Relaxed point defects in ZnGeAsP (I212121)

Each is one defect in a periodic cell, named by the atoms that it adds and removes. Nearby atoms may have rearranged, and its site needn't be the most stable one. Unless it was free, the lattice is the bulk crystal's, which may come from another functional.

One interstitial P atom (As12Ge12P13Zn12, charge -4, atomic moments summing to 0.5 μB), relaxed in r2SCAN:
49
Lattice="-2.7696 -8.3685 -5.4795 2.7696 -8.3685 5.4795 -11.0784 0 0" pbc="T T T"
Ge -11.384 -9.719 -4.228
Ge -5.822 -9.62 -4.243
Zn -8.177 -7.039 -4.159
Zn -2.926 -6.82 -4.15
As -9.176 -9.093 -3.349
As -4.215 -8.381 -2.771
As -1.489 -11.081 -2.649
As -1.395 -5.655 -2.643
As -6.525 -11.338 -2.467
As -7.058 -5.627 -2.529
Ge -10.928 -7.286 -1.472
Ge -10.964 -12.467 -1.442
Zn -8.086 -9.944 -1.298
Ge -5.512 -6.999 -1.29
Zn -2.68 -4.135 -1.263
Zn -2.942 -9.789 -1.178
Zn -8.587 -4.425 -1.119
Ge -5.49 -12.826 -1.045
P -7.688 -2.441 -0.502
P -3.785 -16.194 -0.198
P -1.27 -13.663 -0.061
P -9.917 -16.609 0.01
P -9.622 -11.165 -0.047
P -6.89 -8.356 0.025
P -1.437 -8.374 -0.021
P -4.01 -5.68 -0.025
P -1.446 -2.589 0.028
P -9.95 -5.756 0.12
P -6.992 -14.071 0.233
P -4.175 -11.305 0.176
P -5.727 -2.258 0.461
Zn 0.011 -9.772 1.178
Ge -8.273 -6.931 1.273
Zn -0.084 -4.027 1.285
Ge -8.41 -12.597 1.385
Zn -5.552 -9.825 1.394
Ge -2.725 -7.041 1.385
Ge -2.755 -12.582 1.513
Zn -5.06 -4.271 1.47
As -9.651 -8.349 2.625
As -6.782 -5.521 2.614
As -1.35 -5.523 2.703
As -6.982 -11.236 2.783
As -1.264 -11.091 2.755
As -4.137 -8.407 2.861
Zn 0.366 -6.642 3.931
Ge -8.361 -9.728 4.136
Ge -2.266 -9.357 4.112
Zn -5.585 -6.966 4.238

One interstitial As atom (As13Ge12P12Zn12, charge +1), relaxed in r2SCAN:
49
Lattice="-2.7696 -8.3685 -5.4795 2.7696 -8.3685 5.4795 -11.0784 0 0" pbc="T T T"
Ge -11.177 -9.821 -4.158
Zn -2.785 -6.988 -4.207
Ge -5.464 -9.805 -4.129
Zn -8.221 -7.101 -4.082
As -6.889 -11.229 -2.763
As -1.468 -5.506 -2.783
As -1.463 -11.184 -2.69
As -4.116 -8.343 -2.714
As -6.945 -5.573 -2.698
As -9.852 -8.471 -2.587
Ge -11.244 -12.774 -1.392
Zn -7.547 -9.441 -1.399
Ge -5.533 -12.63 -1.266
Ge -11.21 -6.858 -1.312
Ge -5.364 -6.767 -1.334
Zn -8.375 -4.174 -1.308
Zn -2.71 -4.039 -1.292
Zn -2.811 -9.755 -1.249
P -9.261 -11.861 -0.652
As -9.73 -9.684 -0.371
P -4.168 -11.22 0.008
P -1.616 -8.127 -0.01
P -9.727 -5.615 -0.009
P -4.129 -5.353 0.016
P -7 -2.728 -0.031
P -1.302 -2.717 -0.005
P -9.706 -0.023 -0.008
P -6.857 -14.064 0.093
P -1.498 -13.99 0.053
P -6.624 -8.071 0.077
P -4.162 -0.138 0.054
Ge -8.251 -12.63 1.323
Ge -2.814 -12.562 1.344
Zn -5.472 -9.75 1.293
Ge -8.341 -7.013 1.273
Zn -0.012 -4.194 1.308
Zn -5.687 -4.135 1.288
Zn -0.358 -9.382 1.429
Ge -2.898 -6.803 1.366
As -6.917 -11.123 2.675
As -1.385 -11.139 2.687
As -6.985 -5.661 2.68
As -4.173 -8.335 2.759
As 1.346 -8.326 2.788
As -1.373 -5.59 2.773
Ge -8.291 -9.743 4.117
Ge -2.786 -9.767 4.15
Zn -5.548 -6.962 4.205
Zn -0.1 -7.025 4.262

One interstitial As atom (As13Ge12P12Zn12, charge +3), loosely relaxed in r2SCAN:
49
Lattice="-2.7696 -8.3685 -5.4795 2.7696 -8.3685 5.4795 -11.0784 0 0" pbc="T T T"
Ge -5.488 -9.737 -4.174
Zn -8.263 -6.985 -4.222
Zn -2.804 -6.961 -4.169
Ge -11.121 -9.752 -4.125
As -1.41 -11.196 -2.771
As -9.664 -8.363 -2.813
As -6.893 -11.109 -2.729
As -4.12 -8.371 -2.7
As -6.945 -5.582 -2.734
As -1.433 -5.596 -2.712
Ge -11.039 -6.996 -1.396
Ge -5.47 -12.531 -1.294
Zn -8.381 -9.752 -1.31
Zn -2.764 -9.812 -1.298
Ge -5.586 -7.018 -1.34
Zn -8.352 -4.219 -1.315
Zn -2.791 -4.144 -1.251
Ge -11.118 -12.469 -1.246
P -1.231 -8.468 -0.106
P -7.053 -2.629 -0.139
P -6.923 -13.919 0.003
P -1.378 -13.902 0.018
P -9.649 -11.21 0.018
P -4.107 -11.197 0.045
P -6.93 -8.397 -0.037
P -9.689 -5.661 -0.029
P -4.082 -5.747 0.012
P -1.377 -2.771 0.01
P -9.81 -0.117 0.048
P -4.107 -0.02 -0.007
Ge -8.351 -7.092 1.239
Ge -2.535 -7.141 1.203
Zn 0.027 -4.214 1.23
Zn -5.725 -3.842 1.204
Zn -5.583 -9.807 1.256
Zn 0.063 -9.815 1.32
Ge -8.33 -12.587 1.358
Ge -2.755 -12.564 1.369
As -4.547 -5.654 2.533
As -4.115 -8.374 2.622
As -6.921 -11.18 2.726
As -7.048 -5.582 2.694
As -1.333 -5.597 2.703
As -1.384 -11.142 2.758
As 1.362 -8.366 2.756
Ge -8.349 -9.814 4.114
Ge -2.736 -9.701 4.151
Zn 0.021 -6.937 4.203
Zn -5.715 -7.054 4.384

One interstitial As atom (As13Ge12P12Zn12, charge -1), loosely relaxed in r2SCAN:
49
Lattice="-2.7696 -8.3685 -5.4795 2.7696 -8.3685 5.4795 -11.0784 0 0" pbc="T T T"
Zn -2.771 -6.898 -4.271
Ge -5.393 -9.807 -4.216
Ge -11.136 -9.767 -4.073
Zn -8.155 -7.175 -4.096
As -12.433 -5.39 -2.931
As -6.781 -11.101 -2.765
As -1.607 -11.128 -2.828
As -4.111 -8.293 -2.762
As -9.712 -8.406 -2.659
As -6.975 -5.595 -2.679
Ge -11.532 -12.638 -1.364
Ge -5.465 -12.615 -1.35
Ge -11.133 -6.881 -1.405
Zn -2.782 -4.099 -1.381
Zn -2.826 -9.719 -1.275
Zn -8.083 -9.555 -1.262
Ge -5.476 -6.884 -1.324
Zn -8.284 -4.198 -1.168
P -8.683 -11.625 -0.525
P -1.503 -8.187 -0.058
P -1.327 -2.751 -0.137
P -6.632 -14.127 0.031
P -1.666 -14.1 -0.026
P -4.16 -11.204 -0.008
P -9.686 -5.649 -0.006
P -4.159 -5.463 -0.007
P -4.149 -0.197 0.001
P -9.692 -0.032 0.002
P -6.817 -8.184 0.061
P -6.983 -2.745 0.124
As -10.643 -11.59 0.545
Zn -0.025 -4.209 1.145
Ge -7.847 -12.631 1.324
Ge -2.848 -12.595 1.344
Zn -5.481 -9.715 1.265
Zn -0.244 -9.474 1.343
Ge -2.845 -6.88 1.313
Ge -8.245 -6.864 1.407
Zn -5.519 -4.086 1.367
As -9.656 -8.359 2.701
As -1.336 -5.594 2.663
As -6.711 -11.121 2.807
As -1.532 -11.094 2.774
As -4.203 -8.292 2.755
As -6.936 -5.384 2.921
Ge -8.246 -9.768 4.076
Zn -0.161 -7.138 4.121
Ge -2.914 -9.788 4.217
Zn -5.539 -6.901 4.271

One interstitial As atom (As13Ge12P12Zn12, charge -3), loosely relaxed in r2SCAN:
49
Lattice="-2.7696 -8.3685 -5.4795 2.7696 -8.3685 5.4795 -11.0784 0 0" pbc="T T T"
Zn -2.752 -6.959 -4.165
Ge -5.524 -9.659 -4.127
Zn -8.23 -6.907 -4.097
As -6.952 -11.138 -2.784
As -4.048 -8.397 -2.681
As -1.399 -5.574 -2.677
As -6.714 -5.532 -2.698
As -1.474 -11.114 -2.587
As -9.585 -8.256 -2.596
Ge -10.993 -12.483 -1.401
Ge -5.567 -12.498 -1.272
Ge -11.069 -6.983 -1.253
Ge -5.395 -6.99 -1.28
Zn -8.165 -9.643 -1.25
Zn -2.738 -4.142 -1.236
Zn -2.802 -9.766 -1.116
P -6.554 -3.754 -1.107
Zn -8.823 -3.886 -0.895
P -1.224 -13.858 -0.056
P -9.575 -11.158 -0.079
P -3.991 -16.573 0.022
P -1.379 -2.672 0.046
P -6.903 -13.899 0.076
P -4.125 -11.244 0.117
P -6.795 -8.294 0.079
P -1.381 -8.336 0.055
P -4.051 -5.635 0.086
P -9.845 -5.618 0.18
Ge -8.862 -2.052 0.729
As -6.571 -1.585 1.021
Zn -5.68 -4.116 1.075
Zn 0.123 -9.755 1.167
Ge -8.347 -12.559 1.34
Ge -2.543 -12.538 1.317
Ge -8.256 -6.922 1.328
Zn -5.474 -9.783 1.4
Ge -2.752 -7.032 1.424
Zn -0.105 -4.126 1.481
As -9.732 -8.286 2.649
As -7.021 -11.11 2.726
As -1.182 -11.078 2.685
As -6.83 -5.523 2.705
As -1.439 -5.579 2.839
As -4.113 -8.42 2.853
Ge -8.41 -9.653 4.102
Ge -2.687 -9.838 4.241
Zn -5.509 -6.977 4.242
Zn 0.126 -6.865 4.187
P -7.005 -8.379 5.449

One interstitial As atom (As13Ge12P12Zn12, charge +2, atomic moments summing to 0.6 μB), loosely relaxed in r2SCAN:
49
Lattice="-2.7696 -8.3685 -5.4795 2.7696 -8.3685 5.4795 -11.0784 0 0" pbc="T T T"
Ge -5.413 -9.672 -4.22
Zn -8.27 -6.997 -4.218
Zn -2.774 -6.891 -4.205
Ge -11.19 -9.715 -4.142
As -1.413 -11.202 -2.774
As -9.697 -8.371 -2.798
As -4.053 -8.332 -2.735
As -6.935 -5.611 -2.745
As -1.406 -5.584 -2.711
As -6.672 -10.826 -2.508
Ge -5.595 -7.073 -1.374
Ge -11.081 -7.024 -1.367
Ge -5.499 -12.641 -1.327
Ge -11.093 -12.536 -1.335
Zn -2.778 -9.835 -1.293
Zn -8.327 -4.264 -1.293
Zn -8.452 -9.702 -1.216
Zn -2.792 -4.194 -1.242
P -1.276 -8.494 -0.058
P -4.058 -5.854 -0.052
P -7.083 -2.62 -0.1
P -6.923 -13.955 0.011
P -1.394 -13.919 -0.029
P -9.659 -11.277 0.005
P -4.14 -11.257 0.004
P -6.934 -8.396 0.013
P -9.713 -5.676 -0.03
P -1.373 -2.779 -0.011
P -9.799 -0.053 0.025
P -4.135 -0.048 -0.032
Zn 0.014 -4.218 1.241
Ge -2.761 -12.587 1.334
Zn 0.042 -9.882 1.297
Zn -5.524 -9.827 1.272
Ge -2.615 -7.181 1.281
Ge -8.386 -7.089 1.258
Ge -8.277 -12.603 1.363
Zn -5.629 -3.138 1.482
As -4.846 -5.295 2.082
As -6.887 -11.185 2.745
As -4.135 -8.429 2.703
As 1.337 -8.431 2.735
As -1.351 -5.625 2.672
As -1.371 -11.222 2.756
As -7.078 -5.881 2.881
Ge -8.318 -9.805 4.119
Ge -2.74 -9.771 4.101
Zn 0.005 -6.976 4.165
Zn -5.485 -7.15 4.331

One interstitial As atom (As13Ge12P12Zn12, charge -2, atomic moments summing to 0.5 μB), loosely relaxed in r2SCAN:
49
Lattice="-2.7696 -8.3685 -5.4795 2.7696 -8.3685 5.4795 -11.0784 0 0" pbc="T T T"
As -9.412 -9.975 -4.316
Zn -2.77 -6.948 -4.193
Ge -5.526 -9.678 -4.123
Zn -8.18 -6.79 -4.1
As -6.954 -11.165 -2.797
As -4.046 -8.401 -2.703
As -1.415 -5.565 -2.72
As -1.53 -11.153 -2.598
As -9.443 -8.206 -2.593
As -6.642 -5.449 -2.624
Ge -11.005 -12.479 -1.417
Ge -5.542 -12.515 -1.299
Ge -11.11 -7.013 -1.334
Ge -5.365 -7.01 -1.268
Zn -8.14 -9.698 -1.217
Zn -2.729 -4.138 -1.246
Zn -2.825 -9.779 -1.127
P -6.603 -3.729 -1.035
Zn -8.876 -3.86 -0.868
P -9.596 -11.163 -0.076
P -4.005 -16.579 0.047
P -1.244 -13.824 -0.04
P -1.375 -8.372 0.023
P -1.378 -2.671 0.032
P -6.901 -13.885 0.052
P -4.144 -11.238 0.116
P -6.784 -8.298 0.083
P -9.839 -5.681 0.103
P -3.99 -5.683 0.069
Ge -8.927 -2.03 0.753
Zn -5.595 -4.226 1.064
Zn 0.122 -9.75 1.179
Ge -8.337 -12.55 1.325
Ge -2.522 -12.462 1.332
Ge -8.259 -6.937 1.319
Zn -5.477 -9.785 1.404
Ge -2.71 -7.061 1.43
Zn -0.098 -4.178 1.4
As -7.025 -11.104 2.723
As -1.19 -11.013 2.747
As 1.33 -8.269 2.651
As -6.84 -5.531 2.699
As -4.121 -8.415 2.849
As -1.405 -5.595 2.824
Ge -8.425 -9.649 4.08
Zn -5.516 -6.969 4.229
Zn 0.121 -6.867 4.221
Ge -2.748 -9.803 4.305
P -7.024 -8.37 5.426

One interstitial Zn atom (As12Ge12P12Zn13, charge +2), relaxed in r2SCAN:
49
Lattice="-2.7696 -8.3685 -5.4795 2.7696 -8.3685 5.4795 -11.0784 0 0" pbc="T T T"
Ge -5.516 -9.627 -4.158
Zn -8.319 -6.957 -4.204
Zn -2.752 -6.946 -4.216
Ge -11.077 -9.771 -4.142
As -9.682 -8.359 -2.758
As -6.966 -5.56 -2.757
As -6.917 -11.113 -2.733
As -1.39 -11.146 -2.728
As -4.097 -8.326 -2.729
As -1.387 -5.588 -2.735
Ge -5.601 -6.997 -1.404
Ge -11.077 -12.557 -1.343
Zn -2.765 -9.765 -1.282
Ge -11.074 -6.98 -1.334
Zn -8.311 -4.182 -1.263
Zn -2.781 -4.194 -1.349
Ge -5.542 -12.546 -1.227
Zn -8.408 -9.705 -1.217
P -6.951 -13.904 0.023
P -1.374 -13.885 0.006
P -9.699 -11.221 0.004
P -4.131 -11.182 0.016
P -1.36 -8.358 -0.01
P -6.929 -8.322 -0.009
P -4.178 -5.711 0.006
P -9.703 -5.621 -0.007
P -6.924 -2.752 0.006
P -1.371 -2.655 -0.024
P -9.689 -0.045 0.013
Ge -2.768 -12.555 1.342
Ge -8.317 -12.549 1.349
Zn -5.552 -9.764 1.257
Zn 0.003 -9.791 1.274
Ge -2.79 -7.114 1.347
Ge -8.313 -6.962 1.326
Zn -5.617 -4.223 1.286
Zn -2.763 -4.19 1.287
Zn 0.06 -4.142 1.269
As -6.881 -11.176 2.719
As -1.38 -11.156 2.742
As -9.703 -8.382 2.704
As -4.209 -8.416 2.772
As -6.916 -5.61 2.767
As -1.389 -5.611 2.766
Ge -8.234 -9.727 4.069
Ge -2.773 -9.781 4.153
Zn -5.538 -6.98 4.222
Zn 0.108 -7.021 4.247
P -1.413 -8.368 5.452

One interstitial Ge atom (As12Ge13P12Zn12, charge +2), loosely relaxed in r2SCAN:
49
Lattice="-2.7696 -8.3685 -5.4795 2.7696 -8.3685 5.4795 -11.0784 0 0" pbc="T T T"
P -12.577 -8.488 -5.395
Ge -5.495 -9.749 -4.171
Zn -8.267 -6.977 -4.221
Zn -2.813 -6.948 -4.163
Ge -11.096 -9.766 -4.116
As -1.396 -11.185 -2.752
As -9.656 -8.36 -2.789
As -6.902 -11.11 -2.726
As -4.137 -8.366 -2.709
As -6.942 -5.569 -2.736
As -1.396 -5.586 -2.739
Ge -11.032 -6.974 -1.381
Ge -11.101 -12.516 -1.279
Ge -5.403 -12.438 -1.251
Zn -2.73 -9.765 -1.314
Zn -8.353 -9.747 -1.285
Ge -5.569 -6.995 -1.338
Zn -8.336 -4.192 -1.309
Zn -2.756 -4.177 -1.279
P -1.265 -8.401 -0.075
P -7.004 -2.666 -0.09
P -6.896 -13.876 0
P -1.39 -13.892 0.019
P -9.67 -11.206 0.007
P -6.925 -8.357 -0.011
P -4.114 -5.67 -0.031
P -9.678 -5.634 -0.017
P -1.382 -2.774 0.003
P -4.118 -0.032 -0.004
P -4.057 -11.117 0.083
Zn -5.659 -4.029 1.145
Ge -2.625 -7.074 1.224
Zn 0.032 -4.19 1.244
Ge -8.314 -12.561 1.342
Zn -5.566 -9.753 1.296
Zn 0.049 -9.79 1.301
Ge -8.334 -7.038 1.286
Ge -2.74 -12.547 1.381
As -6.916 -11.157 2.732
As -4.13 -8.37 2.714
As -7.001 -5.586 2.737
As -1.333 -5.57 2.726
As -1.347 -11.149 2.76
As 1.366 -8.365 2.751
Ge -4.375 -5.571 2.752
Ge -8.345 -9.8 4.132
Ge -2.727 -9.738 4.149
Zn 0.019 -6.952 4.209
Zn -5.71 -7.106 4.35

One interstitial Ge atom (As12Ge13P12Zn12, charge +1, atomic moments summing to 0.6 μB), loosely relaxed in r2SCAN:
49
Lattice="-2.7696 -8.3685 -5.4795 2.7696 -8.3685 5.4795 -11.0784 0 0" pbc="T T T"
Ge -5.511 -9.742 -4.156
Zn -8.271 -6.972 -4.232
Zn -2.822 -6.932 -4.193
Ge -11.113 -9.788 -4.135
As -1.427 -11.226 -2.787
As -9.65 -8.383 -2.824
As -6.865 -11.126 -2.694
As -4.148 -8.343 -2.724
As -6.955 -5.564 -2.73
As -1.403 -5.593 -2.745
Zn -2.759 -9.791 -1.372
Ge -11.027 -7.003 -1.419
Ge -11.131 -12.544 -1.307
Zn -8.356 -9.766 -1.299
Ge -5.573 -6.983 -1.324
Zn -8.356 -4.199 -1.293
Zn -2.747 -4.195 -1.256
Ge -5.297 -12.347 -1.129
P -1.223 -8.508 -0.193
P -6.983 -2.704 -0.071
P -1.439 -13.879 0.011
P -6.865 -13.839 0.008
P -9.685 -11.234 -0.011
P -6.957 -8.344 -0.011
P -4.076 -5.712 -0.017
P -9.718 -5.649 -0.027
P -1.39 -2.756 0.012
P -4.129 -0.039 -0.006
P -9.784 -0.094 0.053
P -4.031 -10.965 0.219
Ge -2.534 -7.173 1.146
Zn -0.03 -4.239 1.243
Zn -5.643 -4.077 1.199
Ge -8.315 -12.568 1.336
Zn 0.053 -9.813 1.283
Ge -8.36 -7.017 1.3
Ge -2.748 -12.515 1.409
Zn -5.608 -9.663 1.38
As -6.937 -11.149 2.746
As 1.326 -8.359 2.746
As -4.088 -8.331 2.733
As -6.991 -5.591 2.737
As -1.452 -5.578 2.714
As -1.324 -11.16 2.785
Ge -4.181 -5.542 2.758
Ge -8.365 -9.778 4.133
Ge -2.735 -9.753 4.15
Zn -0.042 -6.931 4.183
Zn -5.676 -7.054 4.312

P in place of one Zn atom (As12Ge12P13Zn11, charge +3), relaxed in r2SCAN:
48
Lattice="-2.7696 -8.3685 -5.4795 2.7696 -8.3685 5.4795 -11.0784 0 0" pbc="T T T"
P -12.522 -8.337 -5.433
Ge -5.553 -9.793 -4.248
Zn -8.305 -6.964 -4.212
P -2.758 -6.989 -4.155
Ge -11.074 -9.776 -4.041
As -4.11 -8.369 -2.775
As -1.42 -5.576 -2.761
As -1.419 -11.221 -2.711
As -6.894 -11.117 -2.741
As -9.663 -8.351 -2.733
As -6.962 -5.571 -2.736
Ge -10.991 -12.588 -1.355
Ge -5.513 -12.543 -1.348
Zn -8.291 -9.746 -1.295
Ge -11.078 -7.036 -1.306
Ge -5.539 -6.901 -1.318
Zn -8.323 -4.178 -1.259
Zn -2.859 -4.166 -1.264
Zn -2.685 -9.779 -1.249
P -1.327 -13.995 0.037
P -6.899 -13.877 -0.001
P -9.697 -11.175 -0.028
P -4.118 -11.212 -0.016
P -6.883 -8.346 -0.034
P -1.414 -8.313 0.033
P -9.702 -5.623 -0.022
P -4.158 -5.596 0.037
P -1.366 -2.782 -0.033
P -6.978 -2.706 0.003
P -4.17 -0.038 -0.016
Ge -8.297 -12.508 1.265
Zn -5.531 -9.791 1.276
Zn -0.017 -9.767 1.255
Ge -8.282 -6.978 1.288
Zn 0 -4.212 1.266
Zn -5.549 -4.117 1.28
Ge -2.77 -12.549 1.399
Ge -2.792 -6.964 1.386
As -1.376 -11.127 2.749
As -9.722 -8.35 2.672
As -6.876 -5.586 2.696
As -6.924 -11.157 2.772
As -4.21 -8.382 2.765
As -1.351 -5.574 2.759
Ge -8.392 -9.74 4.106
Ge -2.801 -9.751 4.151
Zn -0.003 -7.028 4.179
Zn -5.52 -6.91 4.201

P in place of one Zn atom (As12Ge12P13Zn11, charge +1), loosely relaxed in r2SCAN:
48
Lattice="-2.7696 -8.3685 -5.4795 2.7696 -8.3685 5.4795 -11.0784 0 0" pbc="T T T"
P -12.323 -8.587 -5.327
P -2.762 -6.966 -4.404
Ge -5.519 -9.76 -4.234
Zn -8.312 -6.972 -4.217
Ge -10.94 -9.968 -4.103
As -4.049 -8.289 -2.851
As -6.904 -11.104 -2.753
As -9.654 -8.407 -2.762
As -1.477 -5.65 -2.817
As -6.988 -5.517 -2.781
As -1.382 -11.241 -2.719
Ge -5.547 -12.525 -1.351
Ge -11.095 -7.063 -1.365
Ge -5.52 -6.868 -1.393
Ge -11.096 -12.583 -1.252
Zn -8.283 -9.733 -1.269
Zn -2.696 -9.745 -1.323
Zn -8.334 -4.189 -1.265
Zn -2.849 -4.19 -1.318
P -4.255 -11.044 -0.069
P -1.384 -2.776 -0.059
P -6.922 -13.887 -0.009
P -9.685 -11.173 0.002
P -1.369 -8.363 0.031
P -6.917 -8.247 -0.046
P -9.747 -5.619 -0.036
P -4.112 -5.643 0.025
P -6.826 -2.885 -0.005
P -4.158 -0.028 -0.019
P -1.521 -13.764 0.168
Ge -8.325 -12.554 1.295
Ge -2.927 -12.349 1.328
Zn -5.63 -9.694 1.268
Zn 0.055 -9.741 1.332
Ge -8.314 -6.922 1.32
Zn -5.471 -4.239 1.339
Zn -0.032 -4.198 1.267
Ge -2.765 -7.016 1.371
As -6.929 -11.164 2.742
As -1.4 -11.113 2.729
As -4.204 -8.398 2.776
As -9.668 -8.321 2.785
As -6.91 -5.598 2.812
As -1.37 -5.577 2.763
Ge -8.272 -9.754 4.178
Ge -2.774 -9.78 4.17
Zn -5.555 -7.029 4.274
Zn 0.032 -6.916 4.255

P in place of one Zn atom (As12Ge12P13Zn11, charge +2, atomic moments summing to 0.5 μB), relaxed in r2SCAN:
48
Lattice="-2.7696 -8.3685 -5.4795 2.7696 -8.3685 5.4795 -11.0784 0 0" pbc="T T T"
P -12.405 -8.483 -5.398
P -2.753 -6.995 -4.254
Ge -5.537 -9.778 -4.238
Zn -8.311 -6.967 -4.215
Ge -11.007 -9.867 -4.079
As -4.078 -8.348 -2.795
As -1.438 -5.616 -2.783
As -6.97 -5.547 -2.763
As -1.404 -11.219 -2.721
As -6.904 -11.111 -2.746
As -9.658 -8.379 -2.748
Ge -5.526 -6.886 -1.357
Ge -11.053 -12.571 -1.31
Ge -5.533 -12.53 -1.348
Zn -2.688 -9.77 -1.265
Zn -8.286 -9.737 -1.28
Ge -11.082 -7.051 -1.33
Zn -8.32 -4.186 -1.264
Zn -2.851 -4.18 -1.293
P -6.913 -13.887 -0.011
P -9.695 -11.17 -0.013
P -4.195 -11.126 -0.031
P -6.899 -8.291 -0.04
P -1.389 -8.336 0.04
P -9.723 -5.618 -0.029
P -4.138 -5.616 0.031
P -6.896 -2.795 -0.001
P -1.376 -2.78 -0.046
P -4.162 -0.029 -0.016
P -1.452 -13.85 0.07
Ge -8.313 -12.533 1.273
Zn 0.019 -9.752 1.303
Zn -5.583 -9.734 1.275
Ge -8.299 -6.948 1.304
Zn -5.515 -4.182 1.313
Zn -0.015 -4.202 1.267
Ge -2.847 -12.448 1.359
Ge -2.781 -6.986 1.377
As -1.386 -11.124 2.738
As -9.691 -8.334 2.734
As -6.924 -11.169 2.752
As -4.2 -8.392 2.77
As -6.902 -5.59 2.76
As -1.367 -5.571 2.756
Ge -8.33 -9.756 4.137
Ge -2.779 -9.767 4.161
Zn -5.537 -6.973 4.229
Zn 0.005 -6.97 4.208

P in place of one Ge atom (As12Ge11P13Zn12, charge +1), relaxed in r2SCAN:
48
Lattice="-2.7696 -8.3685 -5.4795 2.7696 -8.3685 5.4795 -11.0784 0 0" pbc="T T T"
Zn -8.315 -6.972 -4.167
Zn -2.751 -6.97 -4.236
Ge -11.081 -9.765 -4.144
Ge -5.533 -9.762 -4.142
As -4.118 -8.367 -2.756
As -1.408 -5.568 -2.752
As -6.942 -11.145 -2.738
As -1.417 -11.143 -2.725
As -9.712 -8.365 -2.708
As -6.92 -5.585 -2.712
Ge -5.568 -12.57 -1.342
Ge -11.086 -12.546 -1.343
Zn -8.324 -9.758 -1.269
Zn -2.806 -9.76 -1.26
Ge -5.517 -7.006 -1.332
Ge -11.1 -6.938 -1.316
Zn -8.3 -4.177 -1.277
Zn -2.736 -4.184 -1.258
P -6.927 -13.907 0.015
P -1.395 -13.91 -0.026
P -9.713 -11.191 0
P -4.157 -11.237 -0.007
P -6.922 -8.33 -0.003
P -4.077 -5.686 0.047
P -9.688 -5.609 0.005
P -6.914 -2.734 -0.012
P -1.372 -2.727 -0.001
P -4.158 -0.034 0.016
P -1.457 -8.274 0.064
Zn -5.533 -9.768 1.248
Ge -2.769 -12.577 1.336
Ge -8.312 -12.534 1.335
Zn -0.019 -9.771 1.315
Ge -8.304 -6.971 1.33
P -2.765 -6.98 1.317
Zn -5.508 -4.176 1.273
Zn -0.002 -4.173 1.27
As -6.89 -11.154 2.736
As -9.698 -8.374 2.727
As -4.125 -8.321 2.678
As -6.913 -5.554 2.717
As -1.407 -5.626 2.691
As -1.375 -11.186 2.762
Ge -8.292 -9.762 4.13
Ge -2.746 -9.752 4.143
Zn 0 -7.005 4.191
Zn -5.537 -6.928 4.181
P -6.893 -8.41 5.446

As in place of one Zn atom (As13Ge12P12Zn11, charge +3), relaxed in r2SCAN:
48
Lattice="-2.7696 -8.3685 -5.4795 2.7696 -8.3685 5.4795 -11.0784 0 0" pbc="T T T"
Ge -5.571 -9.801 -4.242
Zn -8.304 -6.965 -4.214
Ge -11.057 -9.788 -4.058
As -2.762 -6.979 -4.136
As -1.415 -11.208 -2.725
As -6.91 -11.124 -2.735
As -9.659 -8.352 -2.74
As -4.172 -8.425 -2.715
As -6.96 -5.575 -2.74
As -12.435 -5.516 -2.703
Ge -11.002 -12.565 -1.36
Ge -5.517 -12.546 -1.351
Zn -8.297 -9.742 -1.29
Ge -11.054 -7.033 -1.297
Ge -5.56 -6.907 -1.303
Zn -8.313 -4.185 -1.26
Zn -2.866 -4.163 -1.252
Zn -2.686 -9.789 -1.244
P -6.899 -13.888 -0.01
P -1.395 -13.929 -0.017
P -9.694 -11.176 -0.02
P -4.134 -11.205 -0.015
P -6.903 -8.338 -0.017
P -1.406 -8.314 0.023
P -9.69 -5.621 -0.009
P -4.164 -5.605 0.037
P -1.372 -2.778 -0.027
P -6.959 -2.718 -0.004
P -9.694 -0.035 -0.005
P -4.172 -0.037 -0.018
Ge -8.275 -12.504 1.261
Zn -5.533 -9.774 1.272
Zn -0.014 -9.763 1.257
Ge -8.289 -6.976 1.31
Zn 0.002 -4.206 1.263
Zn -5.548 -4.129 1.283
Ge -2.785 -12.531 1.395
Ge -2.784 -6.968 1.375
As -1.371 -11.128 2.744
As 1.358 -8.357 2.687
As -6.883 -5.582 2.709
As -1.356 -5.568 2.745
As -6.907 -11.159 2.764
As -4.198 -8.377 2.755
Ge -8.382 -9.763 4.097
Ge -2.793 -9.752 4.143
Zn -0.022 -7.025 4.163
Zn -5.516 -6.917 4.191

As in place of one Zn atom (As13Ge12P12Zn11, charge +1), relaxed in r2SCAN:
48
Lattice="-2.7696 -8.3685 -5.4795 2.7696 -8.3685 5.4795 -11.0784 0 0" pbc="T T T"
As -2.777 -6.971 -4.315
Ge -5.543 -9.766 -4.193
Zn -8.312 -6.971 -4.218
Ge -10.959 -9.905 -4.136
As -12.469 -11.179 -2.755
As -9.653 -8.392 -2.762
As -6.974 -5.547 -2.768
As -6.923 -11.131 -2.738
As -4.146 -8.371 -2.712
As -1.4 -5.567 -2.714
Ge -11.102 -12.527 -1.303
Ge -5.535 -12.531 -1.343
Zn -2.698 -9.767 -1.266
Zn -8.29 -9.74 -1.268
Ge -11.057 -7.033 -1.341
Ge -5.557 -6.898 -1.339
Zn -8.318 -4.188 -1.271
Zn -2.842 -4.172 -1.261
P -6.916 -13.906 -0.024
P -1.573 -13.722 0.008
P -9.687 -11.18 0
P -4.23 -11.085 -0.025
P -6.942 -8.265 -0.007
P -1.349 -8.346 0.021
P -9.716 -5.613 -0.01
P -4.135 -5.645 0.03
P -6.834 -2.859 -0.005
P -1.385 -2.754 -0.025
P -9.496 -0.246 -0.034
P -4.161 -0.032 -0.009
Ge -8.309 -12.564 1.283
Zn -5.613 -9.705 1.276
Zn 0.047 -9.75 1.322
Ge -2.755 -7.008 1.341
Ge -8.323 -6.935 1.348
Zn -5.491 -4.232 1.333
Zn -0.019 -4.186 1.268
Ge -2.889 -12.401 1.354
As -6.923 -11.184 2.721
As -1.379 -11.129 2.739
As -4.174 -8.389 2.739
As -1.381 -5.569 2.734
As 1.394 -8.336 2.786
As -6.928 -5.582 2.802
Ge -8.281 -9.791 4.138
Ge -2.77 -9.776 4.16
Zn -5.519 -6.997 4.198
Zn -0.024 -6.942 4.207
